Relaxed surfaces of Y3Ni2CuSi5Se (Pmmn)

Miller indices refer to the conventional cell with roughly a = 4.0 Å, b = 4.0 Å, c = 25.7 Å. A slab's termination, or an adsorbate's site, needn't be the most stable one. Unless it was free, the lattice is the bulk crystal's, which may come from another functional.

A (001) slab (2 Cu, 4 Ni, 2 Se, 10 Si and 6 Y atoms), relaxed in r2SCAN:
24
Lattice="3.9388 0 0 0 3.976 0 0 0 39.0554" pbc="T T F"
Se 2.954 0.994 7.614
Y 0.985 2.982 8.813
Cu 2.954 0.994 9.991
Si 0.985 0.994 11.324
Si 2.954 2.982 11.314
Ni 0.985 2.982 12.49
Y 2.954 0.994 13.758
Si 0.985 2.982 14.768
Si 2.954 2.982 16.103
Y 0.985 0.994 17.173
Ni 2.954 2.982 18.357
Si 2.954 0.994 19.528
Si 0.985 2.982 19.527
Ni 0.985 0.994 20.698
Y 2.954 2.982 21.882
Si 0.985 0.994 22.953
Si 2.954 0.994 24.287
Y 0.985 2.982 25.297
Ni 2.954 0.994 26.566
Si 0.985 0.994 27.741
Si 2.954 2.982 27.731
Cu 0.985 2.982 29.064
Y 2.954 0.994 30.242
Se 0.985 2.982 31.442

A (113) slab (8 Cu, 16 Ni, 8 Se, 40 Si and 24 Y atoms), relaxed in r2SCAN:
96
Lattice="5.5967 0 0 2.7196 27.27 0 0 0 25.9494" pbc="T T F"
Si 1.376 0.66 7.856
Si 5.567 24.311 7.97
Cu 1.359 10.543 8.219
Y 2.688 25.411 8.31
Se 1.371 12.864 8.447
Y 4.169 11.999 8.647
Ni 4.131 20.464 8.556
Ni 5.549 26.447 8.612
Y 6.891 21.705 8.684
Si 4.088 22.689 8.74
Si 2.959 9.087 8.932
Si 5.349 9.096 8.92
Si 1.405 5.347 9.062
Se 4.164 15.132 9.223
Si 2.51 19.025 9.162
Si 5.762 19.024 9.187
Ni 5.531 1.527 9.294
Y 4.137 6.394 9.408
Y 2.729 2.633 9.607
Ni 1.337 7.547 9.621
Y 6.948 16.198 9.693
Cu 4.135 17.473 9.713
Si 5.52 3.71 9.826
Si 6.911 27.237 10.242
Si 4.107 27.241 10.257
Si 2.745 23.549 10.633
Cu 4.164 9.877 10.866
Y 5.516 24.586 10.973
Y 1.37 11.144 11.107
Ni 6.961 19.731 11.074
Y 4.153 20.891 11.26
Ni 2.755 25.702 11.282
Si 2.642 8.225 11.444
Se 4.171 12.19 11.399
Si 5.686 8.237 11.473
Si 6.959 21.89 11.625
Si 4.175 4.53 11.689
Si 2.893 18.169 11.738
Si 5.441 18.162 11.719
Ni 2.796 0.659 11.938
Se 6.974 14.261 11.934
Y 1.369 5.523 12.027
Y 4.172 15.308 12.148
Y 5.596 1.785 12.292
Ni 4.172 6.733 12.334
Si 2.806 2.81 12.591
Cu 6.965 16.612 12.593
Si 4.146 26.41 12.993
Si 6.942 26.408 12.957
Cu 1.404 8.935 13.356
Si 5.563 22.737 13.358
Ni 4.197 18.815 13.615
Y 2.772 23.762 13.658
Y 4.197 10.239 13.801
Y 7 20.024 13.923
Se 1.394 11.286 14.015
Ni 5.573 24.888 14.011
Si 2.927 7.386 14.231
Si 5.475 7.378 14.212
Si 1.41 3.658 14.325
Si 4.193 21.017 14.26
Si 2.683 17.31 14.476
Si 5.727 17.322 14.505
Se 4.197 13.357 14.551
Y 4.216 4.656 14.69
Ni 2.736 27.116 14.667
Y 6.999 14.403 14.843
Ni 1.407 5.816 14.876
Y 2.853 0.961 14.976
Cu 4.205 15.671 15.083
Si 5.623 1.998 15.316
Si 4.177 25.58 15.708
Si 6.981 25.576 15.693
Si 2.848 21.837 16.123
Cu 4.234 8.075 16.236
Y 1.421 9.349 16.256
Ni 7.032 18 16.329
Y 5.64 22.915 16.343
Y 4.232 19.153 16.541
Se 4.205 10.415 16.726
Ni 2.837 24.02 16.655
Si 2.607 6.524 16.762
Si 5.859 6.522 16.787
Si 6.963 20.2 16.888
Si 3.02 16.451 17.03
Si 5.41 16.46 17.017
Si 4.281 2.858 17.209
Y 1.478 3.842 17.266
Y 4.2 13.548 17.302
Ni 5.539 26.37 17.337
Ni 4.237 5.084 17.394
Se 1.401 12.683 17.503
Y 0.084 0.136 17.639
Cu 7.01 15.004 17.73
Si 2.802 1.236 17.979
Si 6.993 24.888 18.094

A (113) slab (8 Cu, 16 Ni, 8 Se, 40 Si and 24 Y atoms), relaxed in r2SCAN with the first 39 atoms held:
96
Lattice="5.5967 0 0 2.7196 27.27 0 0 0 25.6891" pbc="T T F"
Ni 6.943 19.719 10.81
Y 5.531 24.609 10.922
Y 1.373 11.137 10.975
Y 4.145 20.912 11.196
Se 4.171 12.162 11.306
Ni 2.733 25.727 11.284
Si 2.785 8.235 11.506
Si 5.584 8.245 11.51
Si 6.943 21.882 11.51
Si 4.198 4.527 11.777
Si 2.759 18.174 11.781
Si 5.557 18.163 11.778
Ni 2.811 0.682 12.003
Se 6.97 14.246 11.981
Y 1.399 5.496 12.091
Y 4.171 15.272 12.312
Y 5.61 1.8 12.365
Ni 4.198 6.689 12.477
Si 2.811 2.824 12.697
Cu 6.97 16.514 12.714
Si 4.145 26.408 12.975
Si 6.943 26.409 12.975
Cu 1.399 9.033 13.235
Si 5.557 22.723 13.253
Ni 4.171 18.858 13.473
Y 4.198 10.275 13.637
Y 2.759 23.747 13.584
Y 6.97 20.051 13.859
Ni 5.557 24.865 13.946
Se 1.399 11.301 13.969
Si 2.811 7.384 14.172
Si 5.61 7.373 14.168
Si 4.171 21.02 14.172
Si 1.425 3.665 14.439
Si 2.785 17.302 14.44
Si 5.584 17.313 14.443
Se 4.198 13.385 14.643
Ni 2.759 27.09 14.666
Y 4.224 4.635 14.753
Si 1.53 0.803 7.828
Si 4.021 0.793 7.835
Si 5.571 24.206 7.95
Cu 1.377 10.519 8.104
Y 2.694 25.472 8.269
Se 1.375 12.848 8.397
Ni 4.105 20.408 8.468
Y 4.177 11.983 8.56
Y 6.866 21.638 8.575
Ni 5.492 26.327 8.594
Si 4.041 22.636 8.679
Si 2.968 9.057 8.842
Si 5.379 9.071 8.847
Si 2.495 18.914 8.993
Si 5.719 18.935 9.036
Si 1.416 5.399 9.142
Ni 5.566 1.584 9.302
Se 4.158 15.103 9.331
Y 4.159 6.399 9.469
Y 2.746 2.754 9.714
Ni 1.366 7.591 9.73
Y 6.939 16.16 9.739
Si 5.571 3.749 9.941
Cu 4.119 17.448 9.874
Si 1.416 0.003 10.258
Si 6.887 27.26 10.265
Si 2.739 23.565 10.563
Cu 4.173 9.896 10.735
Y 6.99 14.416 14.914
Y 2.857 0.958 14.994
Ni 1.419 5.794 14.951
Cu 4.192 15.653 15.219
Si 5.623 1.979 15.358
Si 6.954 25.544 15.671
Si 4.22 25.553 15.68
Cu 4.232 8.077 16.093
Si 2.836 21.853 16.078
Y 1.421 9.368 16.193
Ni 6.999 18.001 16.203
Y 5.627 22.891 16.226
Y 4.21 19.188 16.491
Ni 2.796 24.048 16.527
Se 4.205 10.419 16.624
Si 2.626 6.538 16.808
Si 5.857 6.546 16.832
Si 6.931 20.214 16.797
Si 2.986 16.519 17.095
Si 5.398 16.524 17.091
Si 4.276 2.823 17.256
Y 1.493 3.828 17.33
Ni 5.602 26.313 17.289
Ni 4.256 5.066 17.437
Y 4.191 13.599 17.388
Se 1.394 12.737 17.538
Y 0.076 0.073 17.588
Cu 6.993 15.061 17.815
Si 2.83 1.135 18.033

A (112) slab (8 Cu, 16 Ni, 8 Se, 40 Si and 24 Y atoms), relaxed in r2SCAN with the first 39 atoms held:
96
Lattice="5.5967 0 0 -0.0525 26.5424 0 0 0 26.9747" pbc="T T F"
Si 4.198 4.651 11.389
Ni -0.039 25.105 11.506
Y 1.399 5.647 11.603
Ni 4.171 19.08 11.638
Ni 4.198 6.873 11.868
Y 1.373 20.306 11.903
Ni 2.811 0.848 12
Si 4.171 21.302 12.117
Y 0.013 1.997 12.247
Cu 1.399 9.281 12.387
Si 2.811 3.049 12.474
Y 4.198 10.557 12.662
Si -0.013 17.64 12.759
Si 2.785 17.629 12.757
Se 1.399 11.611 12.89
Si 1.373 25.952 13.121
Si 4.171 25.953 13.121
Se 4.198 13.752 13.352
Si 0.013 7.723 13.482
Si 2.811 7.734 13.485
Y 1.399 14.805 13.579
Si 2.785 22.313 13.767
Cu 4.198 16.082 13.854
Y -0.013 23.366 13.994
Si 1.425 4.061 14.124
Ni 2.785 24.515 14.242
Y 4.224 5.057 14.339
Ni 1.399 18.49 14.374
Ni 1.425 6.283 14.603
Y 4.198 19.716 14.638
Ni 0.039 0.258 14.735
Si 1.399 20.712 14.853
Y 2.838 1.407 14.983
Cu 4.224 8.691 15.122
Si 0.039 2.459 15.21
Y 1.425 9.967 15.398
Si 0.013 17.039 15.492
Si 2.811 17.05 15.494
Se 4.224 11.021 15.625
Si 1.522 0.543 7.844
Si 4.024 0.541 7.847
Si 2.798 23.255 8.347
Y 5.518 24.542 8.533
Si 1.407 5.272 8.614
Ni 2.723 25.43 8.78
Y 4.161 6.345 8.997
Ni 5.56 1.491 9.23
Ni 1.332 19.524 9.238
Y 4.092 20.762 9.223
Si 1.268 21.764 9.226
Ni 1.341 7.381 9.279
Y 2.74 2.694 9.507
Cu 4.177 9.78 9.629
Si 5.579 3.711 9.651
Se 4.186 12.094 9.926
Si 5.318 18.092 9.914
Si 2.946 18.119 9.956
Y 1.386 11.213 10.158
Si 1.416 0 10.334
Si 4.112 26.527 10.341
Se 1.382 14.336 10.628
Si 2.769 8.353 10.718
Si 5.579 8.371 10.749
Y 4.165 15.412 10.922
Cu 1.344 16.724 10.932
Si -0.039 22.879 11.006
Y 2.742 23.924 11.272
Si 4.186 25.348 15.878
Si 1.436 25.353 15.889
Se 1.417 13.111 15.999
Si 0.035 7.136 16.24
Si 2.834 7.131 16.242
Y 4.214 14.204 16.23
Cu 1.419 15.443 16.404
Si 0.061 21.726 16.671
Y 2.853 22.773 16.712
Si 4.241 3.366 16.92
Ni 0.019 23.959 16.908
Y 1.479 4.491 17.135
Ni 4.225 17.904 17.173
Ni 4.244 5.569 17.251
Y 1.436 19.109 17.344
Ni 2.825 26.217 17.43
Si 4.157 20.164 17.547
Y 0.063 0.745 17.619
Cu 1.434 8.221 17.905
Si 2.83 1.824 17.989
Y 4.23 9.56 18.097
Si 0.204 16.488 18.177
Si 2.631 16.493 18.176
Se 1.425 10.543 18.373
Y 1.414 13.617 18.736
Si 3.035 6.781 18.765
Si 5.446 6.763 18.763
Se 4.214 12.758 19.017
Cu 4.219 15.109 19.058

A (112) slab (8 Cu, 16 Ni, 8 Se, 40 Si and 24 Y atoms), relaxed in r2SCAN with the first 37 atoms held:
96
Lattice="5.5967 0 0 -0.0525 26.5424 0 0 0 26.6129" pbc="T T F"
Y 1.347 6.827 11.242
Ni 4.119 20.26 11.276
Ni 4.145 8.053 11.506
Y 1.32 21.486 11.541
Ni 2.759 2.028 11.638
Si 4.119 22.482 11.756
Y 5.557 3.177 11.886
Cu 1.347 10.461 12.025
Si 2.759 4.229 12.113
Y 4.145 11.737 12.301
Si 2.733 18.809 12.395
Si 5.531 18.82 12.397
Se 1.347 12.791 12.528
Si 1.373 0.59 12.759
Si 4.171 0.59 12.759
Se 4.145 14.932 12.99
Si 2.759 8.914 13.123
Si 5.557 8.903 13.121
Y 1.347 15.985 13.217
Si 2.733 23.493 13.405
Cu 4.145 17.262 13.492
Y 5.531 24.546 13.632
Si 1.373 5.241 13.762
Ni 2.733 25.695 13.88
Y 4.171 6.237 13.977
Ni 1.347 19.67 14.012
Ni 1.373 7.463 14.241
Y 4.145 20.896 14.276
Ni 5.584 1.438 14.373
Si 1.347 21.892 14.491
Y 2.785 2.587 14.621
Si 5.584 3.639 14.848
Cu 4.171 9.871 14.761
Y 1.373 11.147 15.036
Si 2.759 18.23 15.132
Si 5.557 18.219 15.13
Se 4.171 12.201 15.263
Si 0.134 10.18 7.908
Si 2.525 10.192 7.925
Si 2.703 24.65 7.924
Si 1.412 6.274 8.331
Y 5.46 25.752 8.255
Ni 2.708 0.267 8.448
Y 4.125 7.477 8.528
Ni 1.338 8.458 8.81
Ni 1.27 20.803 8.858
Y 4.041 22.031 8.858
Si 1.26 23.044 8.865
Ni 5.52 2.545 8.976
Y 2.684 3.724 9.165
Si 5.468 4.774 9.209
Cu 4.135 11.165 9.274
Si 5.277 19.338 9.52
Si 2.893 19.363 9.558
Y 1.342 12.521 9.687
Se 4.138 13.454 9.838
Si 1.364 1.166 9.999
Si 4.087 1.16 9.989
Se 1.332 15.581 10.266
Si 2.731 9.497 10.366
Si 5.543 9.507 10.359
Cu 1.302 17.962 10.549
Y 4.118 16.634 10.557
Si 5.514 24.062 10.663
Y 2.683 25.111 10.931
Si 4.152 5.818 10.993
Ni 5.503 26.268 11.125
Si 1.412 -0.002 15.547
Si 4.14 26.536 15.55
Se 1.364 14.25 15.689
Si 2.767 8.348 15.898
Si 0.01 8.36 15.884
Y 4.162 15.381 15.87
Cu 1.371 16.606 16.032
Si -0.042 22.816 16.184
Y 2.788 23.955 16.459
Si 4.252 4.67 16.632
Ni -0.033 24.995 16.554
Y 1.444 5.734 16.692
Ni 4.208 6.873 16.752
Ni 4.171 19.054 16.823
Y 1.376 20.259 16.976
Ni 2.817 0.965 17.164
Si 4.125 21.3 17.214
Y 0.025 2.075 17.337
Si 2.729 3.183 17.55
Cu 1.384 9.222 17.486
Y 4.173 10.634 17.562
Si 0.153 17.634 17.817
Si 2.574 17.648 17.825
Si 1.253 26.058 18.087
Si 4.269 26.059 18.088
Se 1.372 11.451 18.172
Y 1.36 14.812 18.399
Se 4.16 13.898 18.638
Cu 4.16 16.252 18.69

A (111) slab (8 Cu, 16 Ni, 8 Se, 40 Si and 24 Y atoms), relaxed in r2SCAN with the first 35 atoms held:
96
Lattice="5.5967 0 0 2.7721 26.0962 0 0 0 26.1642" pbc="T T F"
Y 4.171 15.359 11.038
Y 2.785 2.481 11.056
Si 5.584 3.551 11.172
Cu 6.97 16.657 11.178
Ni 4.171 19.106 11.442
Y 6.97 20.353 11.577
Si 2.785 8.305 11.685
Si 5.584 8.316 11.686
Si 4.171 21.366 11.686
Si 1.399 0 12.196
Si 4.198 0 12.196
Si 4.198 4.73 12.706
Si 2.785 17.78 12.706
Si 5.584 17.791 12.708
Y 1.399 5.743 12.816
Ni 4.198 6.99 12.95
Cu 1.399 9.439 13.214
Si 2.785 22.545 13.22
Y 5.584 23.615 13.336
Y 4.198 10.738 13.354
Se 1.399 11.809 13.47
Ni 2.785 24.784 13.462
Ni 2.811 1.012 13.713
Se 4.198 13.987 13.705
Y 5.61 2.181 13.839
Y 6.996 15.059 13.82
Si 2.811 3.251 13.954
Cu 4.198 16.357 13.96
Ni 6.996 18.806 14.224
Y 4.198 20.053 14.359
Si 2.811 8.016 14.468
Si 5.61 8.005 14.467
Si 6.996 21.066 14.468
Si 4.198 25.796 14.978
Si 6.996 25.796 14.978
Si 2.783 23.195 7.633
Se 1.377 12.246 7.741
Y 5.527 24.277 7.843
Cu 1.368 9.891 7.932
Se 4.169 14.698 7.949
Ni 2.722 25.408 7.946
Y 4.176 11.346 8.081
Ni 2.736 1.562 8.189
Y 5.542 2.699 8.338
Si 2.767 3.797 8.342
Cu 4.156 16.974 8.44
Y 6.965 15.528 8.482
Si 6.913 21.714 8.726
Y 4.096 20.63 8.819
Si 2.96 8.597 8.939
Si 5.375 8.594 8.928
Ni 6.935 19.512 8.887
Si 1.354 0.289 9.399
Si 4.157 0.3 9.393
Si 1.356 5.021 9.794
Si 2.757 18.074 9.863
Si 5.556 18.063 9.872
Y 4.127 6.034 9.996
Ni 1.356 7.304 10.079
Si 5.564 22.835 10.428
Cu 4.178 9.813 10.609
Y 1.38 11.043 10.644
Y 2.733 23.908 10.593
Se 4.178 12.19 10.718
Ni 5.556 25.069 10.668
Ni 5.582 1.32 10.921
Se 6.974 14.238 10.945
Si 1.395 4.413 15.433
Si 2.807 17.473 15.504
Si 5.605 17.463 15.508
Y 4.219 5.517 15.551
Ni 1.408 6.61 15.555
Y 1.419 10.477 16.034
Si 5.617 22.174 16.03
Cu 4.246 9.061 16.191
Y 2.842 23.354 16.19
Ni 5.614 24.364 16.157
Se 4.207 11.447 16.267
Ni 5.644 0.809 16.545
Se 7.002 13.595 16.457
Y 4.203 14.561 16.506
Y 2.872 2.042 16.633
Si 5.63 3.049 16.841
Cu 7.01 15.931 16.764
Ni 4.204 18.65 16.946
Y 7.006 19.652 17.111
Si 2.614 7.759 17.188
Si 4.141 20.861 17.222
Si 5.901 7.808 17.251
Si 4.386 25.629 17.561
Si 6.85 25.617 17.561
Si 3.019 17.027 18.019
Si 5.414 17.041 18.024
Ni 4.256 6.571 18.133
Y 1.467 5.29 18.225
Si 4.24 4.333 18.289

A (111) slab (8 Cu, 16 Ni, 8 Se, 40 Si and 24 Y atoms), relaxed in r2SCAN:
96
Lattice="5.5967 0 0 2.7721 26.0962 0 0 0 26.4284" pbc="T T F"
Si 1.389 0.379 7.929
Si 5.398 17.842 8.201
Si 2.977 17.858 8.205
Si 1.407 5.176 8.316
Y 4.153 6.213 8.544
Cu 4.197 9.467 8.637
Si 5.637 22.913 8.597
Ni 1.343 7.361 8.744
Se 4.196 11.819 8.772
Y 2.754 24.071 8.777
Ni 5.602 25.122 8.909
Se 6.998 14.109 9.076
Ni 5.537 1.445 9.214
Y 1.396 10.95 9.162
Y 4.199 15.126 9.204
Cu 6.993 16.486 9.227
Y 2.731 2.607 9.354
Si 5.531 3.679 9.379
Ni 4.184 19.255 9.544
Y 6.951 20.341 9.572
Si 4.168 21.497 9.709
Si 2.82 8.36 10.105
Si 5.526 8.366 10.137
Si 1.403 0.085 10.417
Si 4.178 0.081 10.4
Si 2.817 17.782 10.722
Si 5.574 17.787 10.718
Si 4.198 4.769 11.106
Y 1.382 5.809 11.273
Ni 4.188 7.016 11.431
Si 2.795 22.594 11.351
Y 5.564 23.675 11.527
Cu 1.399 9.401 11.652
Y 4.195 10.668 11.708
Ni 2.8 24.82 11.655
Se 1.402 11.807 11.829
Se 4.21 13.93 11.85
Y 7.012 14.941 11.929
Ni 2.792 1.045 11.973
Cu 4.211 16.342 11.992
Y 5.602 2.211 12.12
Ni 7.001 18.827 12.192
Si 2.797 3.281 12.284
Y 4.199 20.077 12.41
Si 6.996 21.067 12.515
Si 2.775 8.017 12.946
Si 5.629 8.014 12.948
Si 4.186 25.794 13.23
Si 7.007 25.798 13.198
Si 2.793 17.482 13.48
Si 5.646 17.479 13.483
Si 1.425 4.429 13.914
Y 4.222 5.419 14.018
Si 5.624 22.215 14.145
Ni 1.421 6.669 14.236
Y 2.82 23.285 14.309
Cu 4.21 9.154 14.437
Y 1.409 10.555 14.499
Ni 5.629 24.451 14.455
Se 4.212 11.566 14.578
Se 7.019 13.689 14.599
Y 4.226 14.828 14.72
Ni 5.621 0.676 14.774
Cu 7.022 16.095 14.776
Y 2.857 1.821 14.901
Ni 4.233 18.48 14.997
Si 5.626 2.902 15.077
Y 7.039 19.687 15.155
Si 4.223 20.727 15.323
Si 2.847 7.709 15.711
Si 5.604 7.715 15.706
Si 4.243 25.415 16.028
Si 7.018 25.412 16.012
Si 2.895 17.131 16.291
Si 5.602 17.136 16.323
Si 4.253 3.999 16.72
Y 1.471 5.156 16.856
Ni 4.237 6.241 16.884
Si 2.89 21.817 17.049
Y 5.69 22.889 17.075
Cu 1.428 9.01 17.202
Y 4.222 10.37 17.224
Ni 2.885 24.051 17.214
Y 7.025 14.546 17.266
Se 1.423 11.387 17.352
Ni 2.819 0.375 17.519
Y 5.667 1.425 17.651
Se 4.226 13.678 17.656
Ni 7.078 18.135 17.685
Si 2.784 2.583 17.831
Cu 4.225 16.029 17.792
Y 4.268 19.284 17.885
Si 7.015 20.32 18.113
Si 5.444 7.638 18.224
Si 3.023 7.655 18.228
Si 7.032 25.117 18.499
